Relaxed structures from a DFT study of interstitial H in amorphous In-Zn oxide (In:Zn = 2:1)

They can include metastable forms and reference structures, such as a clean host or a free molecule. Learned potentials proposed many of the starting structures, and made any amorphous part.

A periodic cell (In48O96Zn24), relaxed in r2SCAN:
168
Lattice="13.0111 0 0 0 13.0111 0 0 0 13.0111" pbc="T T T"
O 4.955 6.212 0.12
In 12.127 8.115 0.149
O 8.212 6.525 0.243
In 1.94 9.595 0.241
Zn 1.653 6.319 0.31
O 7.914 2.751 0.439
O 5.629 8.944 0.391
O 4.151 3.554 0.663
In 11.914 4.053 0.671
O 11.05 1.983 0.803
In 2.076 12.754 0.819
In 2.055 3.037 0.944
O 12.726 6.05 0.961
O 6.719 11.404 1.028
O 2.726 7.885 1.135
Zn 6.008 2.975 1.155
O 10.678 11.167 1.24
O 0.074 12.577 1.295
Zn 6.596 0.235 1.392
In 6.464 7.143 1.391
O 3.158 11.075 1.386
O 9.942 4.528 1.452
Zn 5.067 10.469 1.463
O 0.342 9.397 1.565
In 9.253 9.558 1.554
O 10.748 8.104 1.685
O 6.417 4.876 1.847
O 2.194 5.069 1.83
In 9.288 2.469 1.999
In 9.541 6.476 1.978
O 2.428 1.341 2.141
In 4.243 5.29 2.105
O 0.235 3.234 2.249
O 8.308 0.62 2.511
In 12.36 1.305 2.483
Zn 9.602 12.272 2.494
O 8.047 7.927 2.63
O 5.88 1.574 2.709
Zn 1.572 8.261 2.719
In 12.379 10.94 2.657
Zn 0.443 5.307 2.768
O 4.995 7.098 2.926
In 3.965 1.857 3.42
O 5.138 10.352 3.401
O 8.996 10.582 3.367
Zn 3.003 11.209 3.369
O 11.274 12.601 3.454
O 10.678 2.257 3.646
Zn 6.618 4.576 3.704
O 8.207 3.375 3.756
O 4.599 3.953 3.873
O 0.788 6.955 3.879
O 1.032 11.698 3.891
O 9.92 6.176 4.033
O 2.556 9.371 3.973
In 7.101 10.458 3.997
O 12.109 9.343 4.244
In 4.531 8.559 4.34
O 3.699 12.876 4.274
In 7.342 1.457 4.359
O 12.228 4.841 4.384
In 10.189 4.093 4.557
Zn 8.29 7.404 4.639
O 12.956 1.394 4.661
In 11.739 7.151 4.657
O 2.56 2.34 4.942
In 0.626 3.383 5.078
O 7.083 5.849 5.109
O 6.745 12.232 5.139
In 1.702 0.376 5.232
In 10.861 0.662 5.161
O 6.884 8.726 5.235
In 0.981 10.169 5.329
Zn 10.684 9.855 5.503
In 1.862 6.774 5.726
O 8.87 1.057 5.784
O 3.928 7.226 5.813
O 6.249 2.505 5.906
In 3.91 3.79 5.91
O 9.929 8.046 5.922
In 4.671 11.965 5.875
O 1.997 4.766 6.014
O 10.028 11.49 6.185
O 4.63 9.949 6.252
O 2.402 11.632 6.288
Zn 5.806 6.716 6.422
O 9.481 3.79 6.494
In 7.425 4.297 6.517
O 12.737 6.887 6.562
O 1.641 8.678 6.601
In 8.184 12.258 6.735
O 12.377 10.196 6.801
O 12.615 3.432 6.928
Zn 6.36 9.354 7.026
O 5.237 4.962 7.095
O 11.208 0.669 7.235
O 1.365 0.949 7.329
Zn 12.977 8.543 7.649
In 3.437 8.781 7.629
O 3.958 2.722 7.718
In 9.457 7.134 7.747
O 5.235 12.865 7.662
In 12.657 5.237 7.801
O 7.672 6.105 7.812
In 9.405 2.131 7.877
In 11.413 11.666 7.9
In 5.828 1.895 7.959
O 7.286 10.723 7.952
O 5.365 8.007 8.076
In 12.619 1.819 8.225
In 2.081 12.135 8.26
O 7.484 3.212 8.427
O 8.288 0.398 8.487
Zn 4.148 5.747 8.456
O 10.798 5.785 8.497
O 2.597 6.846 8.466
Zn 2.601 1.951 8.679
O 2.57 10.211 9.026
O 0.155 11.998 9.113
O 10.906 2.4 9.371
O 9.496 8.397 9.41
Zn 8.382 9.979 9.425
In 6.196 12.117 9.395
O 12.968 8.59 9.537
O 10.276 11.035 9.484
In 7.169 4.992 9.567
O 0.944 2.339 9.726
O 2.807 0.301 9.845
O 0.204 5.445 9.855
O 5.877 1.165 10.02
O 5.282 5.831 10.041
Zn 5.399 7.836 10.054
Zn 9.283 12.581 10.125
In 1.684 7.237 10.308
Zn 11.055 9.146 10.365
In 0.529 10.43 10.42
In 11.034 5.595 10.521
O 6.976 8.698 10.644
O 7.762 11.465 10.622
O 3.544 3.177 10.726
O 8.793 5.683 10.705
Zn 3.576 10.389 10.694
In 1.529 3.999 10.815
Zn 1.038 0.704 10.949
O 3.638 8.397 10.909
O 5.115 11.366 11.046
O 9.121 1.027 11.332
In 4.145 1.175 11.32
O 6.738 3.889 11.376
O 12.252 0.29 11.532
In 7.248 1.803 11.55
In 10.981 1.925 11.512
In 8.664 7.696 11.469
O 2.51 5.684 11.612
O 10.865 7.398 11.594
In 4.603 4.673 11.769
O 1.965 11.069 11.818
O 10.681 4.034 11.862
O 12.011 10.098 11.853
O 0.955 8.019 12.11
In 6.784 10.346 12.136
O 2.336 1.162 12.403
O 0.563 3.42 12.523
In 8.533 4.562 12.584
O 8.656 9.435 12.639
Zn 4.142 7.861 12.694
O 5.7 1.184 12.834
Zn 11.771 11.881 12.769

A periodic cell (HIn48O96Zn24, charge +1), relaxed in r2SCAN:
169
Lattice="13.0111 0 0 0 13.0111 0 0 0 13.0111" pbc="T T T"
O 4.918 6.218 0.124
In 12.143 8.17 0.116
O 8.193 6.503 0.241
Zn 1.657 6.286 0.34
In 1.956 9.717 0.26
O 5.604 8.995 0.353
O 7.866 2.751 0.464
O 4.178 3.564 0.526
In 11.925 4.074 0.626
O 11.041 2.008 0.816
In 2.057 12.853 0.776
In 2.079 3.107 0.919
O 12.758 6.097 0.895
O 2.656 7.913 1.019
Zn 6.003 3.013 1.194
O 10.696 11.182 1.299
O 6.824 11.293 1.338
O 0.085 12.621 1.32
Zn 6.638 0.209 1.447
O 9.951 4.533 1.432
In 6.459 7.164 1.375
O 3.161 11.167 1.364
Zn 5.013 10.454 1.468
O 0.343 9.437 1.553
In 9.342 9.543 1.621
O 10.811 8.06 1.731
O 6.387 4.91 1.893
O 2.216 5.084 1.863
In 9.283 2.484 2.003
In 9.527 6.467 1.978
O 2.482 1.424 2.066
In 4.253 5.331 2.124
O 0.226 3.286 2.217
O 8.328 0.616 2.534
In 12.345 1.342 2.486
Zn 9.638 12.287 2.542
O 8.051 7.941 2.596
O 5.887 1.623 2.697
Zn 1.596 8.29 2.677
In 12.433 10.992 2.694
Zn 0.4 5.33 2.752
O 4.955 7.189 2.871
In 3.97 1.891 3.436
O 5.014 10.42 3.404
Zn 3.046 11.237 3.374
O 9.09 10.539 3.494
O 11.287 12.608 3.506
O 10.671 2.262 3.652
In 7.048 10.609 3.734
O 8.211 3.41 3.754
Zn 6.579 4.568 3.76
O 0.715 7.01 3.801
O 4.56 3.992 3.894
O 1.099 11.718 3.881
O 9.885 6.19 4.038
O 2.568 9.341 3.966
O 12.048 9.449 4.342
O 3.718 12.95 4.282
In 7.355 1.475 4.371
O 12.224 4.868 4.385
In 4.604 8.578 4.403
In 10.205 4.113 4.539
O 12.959 1.396 4.635
In 11.659 7.279 4.599
Zn 8.155 7.435 4.617
O 2.5 2.397 4.889
In 0.602 3.393 5.032
O 6.832 8.883 5.039
O 6.778 12.277 5.019
Zn 10.282 9.97 5.118
In 10.893 0.696 5.204
O 6.969 5.872 5.174
In 1.721 0.406 5.253
In 1.074 10.189 5.323
In 1.837 6.795 5.588
O 8.878 1.061 5.814
O 3.915 7.195 5.826
O 9.77 8.135 5.846
O 6.305 2.608 5.87
In 3.834 3.82 5.943
In 4.698 11.996 5.872
O 1.919 4.817 6.043
O 10.042 11.467 6.249
O 4.618 9.968 6.274
O 2.515 11.666 6.266
O 9.553 3.769 6.491
In 7.523 4.292 6.494
O 12.624 6.983 6.495
Zn 5.688 6.559 6.649
O 1.663 8.612 6.591
In 8.146 12.261 6.713
O 12.587 3.389 6.88
Zn 6.415 9.4 6.88
O 12.854 10.541 7.005
O 11.187 0.682 7.291
O 1.234 0.825 7.328
O 5.046 4.852 7.334
O 3.882 2.33 7.426
Zn 12.945 8.654 7.544
O 5.658 12.877 7.503
In 12.452 5.245 7.593
In 3.476 8.688 7.626
In 9.381 7.204 7.677
O 7.647 6.062 7.806
In 5.819 1.947 7.911
In 9.425 2.087 7.896
O 7.349 10.673 7.949
In 11.405 11.668 7.928
O 5.494 8.063 7.988
In 1.811 11.931 8.183
In 12.619 1.851 8.257
O 7.516 3.171 8.407
O 10.666 5.789 8.415
O 8.373 0.316 8.544
Zn 2.621 1.763 8.64
Zn 3.933 5.363 8.868
O 2.792 7.005 8.87
O 2.472 10.075 9.041
In 6.383 12.17 9.338
O 10.917 2.468 9.393
O 9.467 8.346 9.407
O 12.759 8.559 9.427
Zn 8.389 9.964 9.449
O 0.102 11.992 9.387
O 10.26 10.994 9.5
In 7.182 4.932 9.554
O 2.873 0.081 9.691
O 1.022 2.23 9.734
O 0.067 5.343 9.696
Zn 5.737 7.815 9.88
O 5.838 1.17 10.003
O 3.509 3.835 10.123
O 5.431 5.926 10.12
In 1.202 7.108 10.22
Zn 9.344 12.558 10.198
H 3.475 7.976 10.266
Zn 10.988 9.177 10.335
In 10.939 5.537 10.43
In 0.513 10.267 10.528
Zn 3.548 10.545 10.556
In 1.495 4.001 10.725
O 8.769 5.659 10.719
O 7.1 8.786 10.696
O 7.781 11.481 10.721
Zn 1.041 0.511 10.849
O 4.017 8.545 10.861
O 5.104 11.492 11.024
In 4.263 0.488 11.321
O 9.116 1.037 11.356
O 6.721 3.837 11.37
In 10.982 1.929 11.523
In 8.726 7.68 11.504
O 12.253 0.323 11.625
In 7.213 1.765 11.568
O 2.263 5.817 11.599
O 10.911 7.342 11.576
In 4.647 4.685 11.731
O 1.999 11.155 11.796
O 10.674 4.033 11.855
O 0.953 8.396 11.865
O 11.88 10.101 11.892
O 2.473 1.101 12.225
In 6.868 10.346 12.228
O 0.604 3.424 12.488
In 8.529 4.537 12.582
Zn 4.129 7.861 12.682
O 8.7 9.403 12.725
O 5.766 0.922 12.831
Zn 11.734 11.896 12.787

A periodic cell (HIn48O96Zn24, charge +1), relaxed in HSE06:
169
Lattice="13.0111 0 0 0 13.0111 0 0 0 13.0111" pbc="T T T"
O 4.921 6.206 0.134
In 12.139 8.184 0.089
O 8.184 6.506 0.239
In 1.926 9.726 0.259
O 7.89 2.775 0.443
Zn 1.655 6.302 0.367
O 5.634 8.969 0.372
O 4.166 3.581 0.5
In 11.943 4.055 0.59
O 11.04 2.003 0.782
In 2.102 3.104 0.925
O 12.753 6.072 0.892
In 2.094 12.871 0.896
O 2.639 7.944 1.031
O 6.707 11.397 1.079
Zn 5.985 2.983 1.161
O 10.719 11.183 1.272
O 0.107 12.646 1.326
Zn 6.641 0.251 1.422
O 9.966 4.542 1.383
In 6.463 7.151 1.389
O 3.14 11.152 1.391
O 0.326 9.449 1.537
Zn 5.036 10.467 1.456
O 10.782 8.059 1.644
In 9.336 9.544 1.6
O 6.367 4.88 1.896
O 2.235 5.067 1.863
In 9.295 2.499 1.975
In 9.544 6.462 1.96
O 2.516 1.462 2.122
In 4.263 5.306 2.121
O 0.223 3.26 2.166
O 8.327 0.653 2.513
In 12.33 1.353 2.478
Zn 9.616 12.285 2.512
O 8.068 7.88 2.613
O 5.877 1.614 2.731
Zn 0.415 5.277 2.744
Zn 1.545 8.304 2.689
In 12.406 10.99 2.68
O 4.955 7.157 2.878
O 8.96 10.598 3.341
O 5.065 10.381 3.389
Zn 3.026 11.194 3.403
In 3.983 1.878 3.503
O 11.282 12.623 3.467
O 10.673 2.262 3.628
O 8.234 3.417 3.734
Zn 6.589 4.567 3.758
O 0.747 6.957 3.805
O 4.56 3.974 3.922
In 7.046 10.55 3.895
O 1.053 11.682 3.912
O 9.944 6.162 4.008
O 2.551 9.329 3.986
O 12.086 9.336 4.215
O 3.679 12.909 4.321
In 7.386 1.501 4.351
O 12.25 4.802 4.385
In 4.576 8.558 4.377
In 10.213 4.093 4.535
O 12.962 1.395 4.639
In 11.707 7.194 4.583
Zn 8.198 7.418 4.623
O 2.512 2.365 4.944
In 0.623 3.37 5.097
O 6.823 8.817 5.1
O 6.742 12.258 5.103
In 10.892 0.674 5.171
O 7 5.853 5.185
In 1.692 0.386 5.277
In 1.025 10.158 5.349
Zn 10.658 9.863 5.47
In 1.835 6.784 5.605
O 8.898 1.053 5.777
O 3.891 7.219 5.823
O 6.352 2.574 5.892
O 9.831 8.067 5.893
In 4.665 11.986 5.898
In 3.841 3.835 5.958
O 1.943 4.811 6.042
O 4.586 9.969 6.242
O 10.025 11.489 6.188
O 2.391 11.635 6.31
O 9.541 3.762 6.476
In 7.512 4.295 6.516
O 12.659 6.883 6.485
Zn 5.687 6.587 6.622
O 1.628 8.607 6.618
O 12.385 10.222 6.737
In 8.182 12.253 6.691
O 12.61 3.373 6.927
Zn 6.371 9.415 6.908
O 11.227 0.648 7.242
O 5.05 4.896 7.309
O 1.304 0.884 7.363
O 3.926 2.42 7.485
In 12.44 5.207 7.644
Zn 12.899 8.542 7.556
In 3.456 8.71 7.62
O 5.415 12.869 7.599
In 9.386 7.178 7.711
O 7.661 6.056 7.825
In 5.84 1.921 7.915
In 9.424 2.085 7.853
O 7.321 10.713 7.925
In 11.411 11.644 7.887
O 5.461 8.074 7.992
In 12.629 1.802 8.263
In 1.988 12.071 8.279
O 7.515 3.183 8.411
O 10.669 5.775 8.448
O 8.305 0.357 8.473
Zn 2.642 1.927 8.707
Zn 3.951 5.389 8.864
O 2.798 7.042 8.898
O 2.577 10.152 9.009
O 0.116 11.841 9.153
In 6.337 12.169 9.325
O 10.901 2.368 9.356
O 9.467 8.364 9.398
O 12.791 8.575 9.437
Zn 8.368 9.972 9.423
O 10.235 11.027 9.447
In 7.199 4.937 9.562
O 0.988 2.323 9.743
O 0.063 5.392 9.717
O 2.833 0.245 9.801
Zn 5.729 7.814 9.881
O 5.857 1.174 10.013
O 3.481 3.876 10.134
O 5.448 5.92 10.12
Zn 9.288 12.578 10.132
In 1.214 7.141 10.24
H 3.488 7.959 10.282
Zn 10.984 9.218 10.314
In 10.941 5.582 10.461
In 0.524 10.301 10.494
Zn 3.575 10.488 10.613
In 1.481 4.077 10.744
O 8.775 5.675 10.734
O 7.099 8.789 10.686
O 7.751 11.481 10.665
O 4.019 8.521 10.89
Zn 1.104 0.728 10.996
O 5.085 11.536 11.018
O 9.105 1.04 11.324
In 4.3 0.513 11.368
O 6.733 3.857 11.364
In 7.227 1.802 11.548
In 10.968 1.912 11.493
In 8.714 7.698 11.514
O 12.294 0.335 11.556
O 2.248 5.856 11.613
O 10.898 7.374 11.566
In 4.66 4.697 11.729
O 10.709 4.02 11.812
O 11.905 10.139 11.841
O 2.01 11.107 11.764
O 0.929 8.393 11.885
In 6.872 10.361 12.207
O 2.534 1.095 12.347
O 0.645 3.402 12.482
In 8.536 4.555 12.581
Zn 4.139 7.862 12.733
O 8.695 9.415 12.711
O 5.758 1.073 12.836
Zn 11.775 11.915 12.774

A periodic cell (HIn48O96Zn24, charge +1), relaxed in r2SCAN:
169
Lattice="13.0111 0 0 0 13.0111 0 0 0 13.0111" pbc="T T T"
O 4.923 6.217 0.119
In 12.118 8.145 0.157
Zn 1.643 6.363 0.323
O 8.192 6.518 0.259
In 1.923 9.62 0.251
O 7.885 2.754 0.422
O 5.6 8.962 0.374
O 4.144 3.548 0.484
In 11.907 4.054 0.691
O 11.062 2.002 0.802
In 2.051 12.773 0.774
In 2.069 3.069 0.907
O 12.728 6.047 0.956
Zn 5.981 2.984 1.124
O 2.716 7.905 1.143
O 6.732 11.344 1.135
O 10.689 11.16 1.235
O 0.071 12.573 1.288
Zn 6.634 0.206 1.411
In 6.441 7.159 1.382
O 3.137 11.101 1.386
O 9.945 4.528 1.492
Zn 5.018 10.44 1.484
O 0.343 9.392 1.591
In 9.288 9.541 1.586
O 10.77 8.075 1.727
O 6.382 4.867 1.841
O 2.199 5.057 1.826
In 9.279 2.472 1.976
In 9.515 6.474 1.996
O 2.427 1.367 2.059
In 4.239 5.316 2.077
O 0.249 3.225 2.331
O 8.319 0.625 2.497
In 12.318 1.266 2.46
Zn 9.598 12.258 2.478
O 8.026 7.928 2.622
O 5.873 1.589 2.664
Zn 0.442 5.413 2.741
In 12.383 10.935 2.677
Zn 1.606 8.287 2.755
O 4.988 7.111 2.931
In 3.946 1.832 3.364
O 5.079 10.364 3.418
O 9.024 10.577 3.386
Zn 2.996 11.196 3.382
O 11.254 12.587 3.447
O 10.662 2.249 3.64
O 8.196 3.4 3.743
Zn 6.59 4.597 3.709
O 4.583 3.93 3.818
O 0.8 6.975 3.922
In 7.081 10.506 3.877
O 1.036 11.693 3.901
O 2.57 9.358 4.036
O 9.873 6.207 4.07
In 7.33 1.469 4.331
O 12.091 9.358 4.274
O 3.692 12.905 4.263
O 12.204 4.877 4.361
In 4.587 8.545 4.409
In 10.166 4.11 4.492
O 12.911 1.331 4.642
Zn 8.188 7.407 4.641
In 0.557 3.317 4.737
In 11.7 7.211 4.663
O 2.486 2.384 4.826
O 6.758 12.272 5.024
In 1.707 0.396 5.247
In 10.809 0.631 5.165
O 6.978 5.838 5.171
O 6.862 8.799 5.156
In 1.001 10.193 5.369
Zn 10.652 9.923 5.506
O 8.827 1.104 5.805
In 1.844 6.83 5.785
In 4.69 11.969 5.842
O 6.271 2.606 5.854
In 4.07 3.645 5.869
O 3.913 7.213 5.864
O 9.886 8.112 5.936
O 2.148 4.772 5.961
O 10.031 11.585 6.183
O 4.638 9.963 6.286
O 2.459 11.647 6.282
O 9.609 3.8 6.489
In 7.542 4.296 6.499
O 12.707 6.89 6.571
H 1.591 4.338 6.651
Zn 5.679 6.571 6.687
O 1.626 8.707 6.673
In 8.117 12.287 6.708
O 12.366 10.248 6.815
O 0.07 3.563 6.911
Zn 6.393 9.363 6.978
O 11.219 0.759 7.24
O 1.328 0.902 7.289
O 5.109 4.808 7.3
O 3.928 2.248 7.416
O 5.629 12.834 7.508
In 9.342 7.232 7.739
Zn 12.929 8.575 7.657
In 3.462 8.739 7.667
In 12.356 5.231 7.768
O 7.614 6.092 7.806
In 5.881 1.899 7.923
In 9.461 2.111 7.898
O 7.38 10.676 7.948
In 11.415 11.736 7.916
O 5.427 8.061 8.079
In 12.72 1.894 8.15
In 2.065 12.169 8.241
O 7.536 3.194 8.399
O 8.376 0.355 8.519
O 10.588 5.802 8.515
O 2.608 6.805 8.503
Zn 3.893 5.323 8.753
Zn 2.781 2.104 8.884
O 2.562 10.227 9.023
O 0.159 12.03 9.145
O 11.017 2.558 9.31
In 6.349 12.126 9.338
O 9.479 8.394 9.456
O 12.939 8.615 9.545
Zn 8.413 9.994 9.468
O 10.308 11.034 9.51
In 7.125 4.973 9.555
O 0.973 2.32 9.749
O 2.889 0.302 9.787
O 0.047 5.491 9.814
O 5.863 1.142 9.998
O 3.383 3.781 10.001
Zn 5.417 7.841 10.03
O 5.31 5.893 10.081
Zn 9.341 12.577 10.177
In 1.649 7.277 10.292
Zn 11.06 9.161 10.386
In 0.541 10.448 10.422
In 10.957 5.628 10.539
In 1.374 4.103 10.747
O 8.73 5.684 10.727
O 6.957 8.76 10.678
Zn 3.588 10.358 10.666
O 7.782 11.484 10.695
Zn 1.075 0.716 10.93
O 3.642 8.413 10.899
O 5.076 11.48 11.021
O 9.158 1.11 11.266
O 6.672 3.857 11.348
In 4.298 0.484 11.381
O 12.279 0.329 11.55
In 7.242 1.806 11.518
In 11.035 1.981 11.454
In 8.631 7.702 11.487
O 10.835 7.423 11.625
In 4.529 4.708 11.699
O 2.42 5.715 11.652
O 2 11.097 11.817
O 10.661 4.057 11.885
O 12.029 10.122 11.869
O 0.942 8.068 12.104
In 6.822 10.348 12.203
O 2.495 1.114 12.304
O 0.553 3.389 12.515
In 8.485 4.564 12.582
Zn 4.118 7.864 12.681
O 8.673 9.424 12.677
O 5.778 1.025 12.817
Zn 11.772 11.9 12.765

A periodic cell (HIn48O96Zn24, charge +1), relaxed in HSE06:
169
Lattice="13.0111 0 0 0 13.0111 0 0 0 13.0111" pbc="T T T"
O 4.927 6.221 0.13
In 12.113 8.146 0.138
Zn 1.639 6.371 0.34
O 8.189 6.511 0.252
In 1.893 9.636 0.261
O 7.895 2.771 0.418
O 5.625 8.957 0.386
O 4.132 3.577 0.474
In 11.918 4.038 0.665
O 11.055 2.011 0.805
In 2.06 12.81 0.836
In 2.08 3.111 0.942
O 12.722 6.028 0.956
O 6.666 11.404 1.017
Zn 5.969 2.987 1.111
O 2.696 7.938 1.145
O 10.699 11.153 1.246
O 0.081 12.6 1.315
Zn 6.636 0.242 1.388
O 9.951 4.536 1.447
In 6.45 7.152 1.385
O 3.115 11.116 1.388
Zn 5.021 10.46 1.464
O 0.317 9.412 1.589
In 9.291 9.533 1.567
O 10.756 8.07 1.678
O 6.362 4.862 1.859
O 2.213 5.077 1.856
In 9.281 2.492 1.971
In 9.533 6.466 1.984
O 2.475 1.415 2.063
In 4.249 5.321 2.084
O 0.246 3.225 2.321
O 8.32 0.65 2.484
In 12.298 1.285 2.459
Zn 9.585 12.263 2.465
O 8.047 7.882 2.618
O 5.871 1.594 2.687
Zn 0.423 5.389 2.744
In 12.376 10.95 2.691
Zn 1.564 8.301 2.756
O 4.992 7.113 2.924
O 8.937 10.593 3.304
In 3.958 1.832 3.405
O 5.089 10.35 3.396
Zn 2.994 11.193 3.387
O 11.241 12.598 3.439
O 10.664 2.262 3.64
O 8.212 3.403 3.73
Zn 6.587 4.578 3.721
O 4.573 3.921 3.846
O 0.777 6.965 3.92
In 7.057 10.493 3.938
O 1.024 11.688 3.919
O 2.558 9.358 4.027
O 9.919 6.192 4.051
In 7.35 1.483 4.323
O 12.096 9.344 4.285
O 3.686 12.903 4.285
O 12.216 4.84 4.391
In 4.563 8.547 4.381
In 10.167 4.104 4.51
O 12.916 1.325 4.632
Zn 8.191 7.383 4.628
In 11.709 7.196 4.691
O 2.477 2.379 4.849
In 0.552 3.296 4.772
O 6.748 12.247 5.074
In 10.823 0.632 5.153
O 6.995 5.822 5.182
O 6.87 8.781 5.165
In 1.701 0.392 5.262
In 1.007 10.195 5.376
Zn 10.7 9.875 5.58
In 1.846 6.83 5.749
O 8.844 1.066 5.764
O 3.902 7.218 5.832
O 6.294 2.586 5.864
In 4.056 3.657 5.885
In 4.673 11.966 5.864
O 2.149 4.784 5.982
O 9.911 8.065 5.965
O 4.625 9.956 6.249
O 10.05 11.555 6.187
O 2.443 11.654 6.294
O 9.567 3.771 6.479
In 7.515 4.292 6.525
O 12.732 6.882 6.579
O 1.64 8.694 6.645
H 1.577 4.347 6.652
Zn 5.668 6.581 6.655
In 8.157 12.267 6.694
O 12.387 10.242 6.829
O 0.081 3.572 6.94
Zn 6.373 9.373 6.971
O 11.235 0.75 7.216
O 1.315 0.896 7.295
O 5.107 4.83 7.278
O 3.943 2.3 7.444
In 3.461 8.74 7.649
O 5.521 12.83 7.55
Zn 12.977 8.573 7.67
In 12.417 5.252 7.802
O 7.638 6.071 7.827
In 9.362 7.19 7.76
In 5.88 1.878 7.92
In 9.454 2.106 7.877
O 7.365 10.692 7.927
In 11.433 11.741 7.91
O 5.415 8.062 8.061
In 12.72 1.892 8.154
In 2.073 12.178 8.255
O 7.518 3.188 8.408
O 8.355 0.369 8.47
O 10.626 5.78 8.519
O 2.623 6.831 8.535
Zn 3.907 5.331 8.757
Zn 2.787 2.118 8.904
O 2.599 10.234 8.984
O 0.166 12.012 9.135
O 10.996 2.491 9.295
In 6.322 12.117 9.324
O 9.48 8.39 9.441
Zn 8.409 9.988 9.438
O 10.303 11.05 9.478
In 7.139 4.966 9.568
O 12.967 8.623 9.556
O 2.888 0.319 9.787
O 0.964 2.341 9.754
O 0.053 5.487 9.835
O 5.872 1.13 9.997
O 3.375 3.807 10.02
Zn 5.416 7.834 10.017
O 5.33 5.882 10.084
Zn 9.297 12.58 10.141
In 1.697 7.301 10.326
Zn 11.059 9.158 10.373
In 0.525 10.456 10.423
In 10.965 5.63 10.543
O 8.745 5.681 10.733
O 6.965 8.741 10.676
Zn 3.574 10.351 10.657
O 7.761 11.464 10.655
In 1.383 4.117 10.76
O 3.656 8.41 10.92
Zn 1.079 0.752 10.959
O 5.065 11.482 10.995
O 9.127 1.107 11.251
In 4.306 0.469 11.376
In 11.001 1.961 11.433
O 6.686 3.868 11.352
In 7.228 1.826 11.51
In 8.63 7.698 11.489
O 12.273 0.346 11.562
O 10.832 7.421 11.612
In 4.524 4.733 11.705
O 2.42 5.73 11.665
O 1.991 11.047 11.791
O 10.691 4.037 11.857
O 12.021 10.125 11.857
O 0.933 8.067 12.118
In 6.821 10.338 12.178
O 2.515 1.054 12.316
O 0.601 3.4 12.531
In 8.498 4.567 12.579
Zn 4.124 7.879 12.717
O 8.663 9.419 12.672
O 5.762 1.085 12.805
Zn 11.781 11.902 12.775
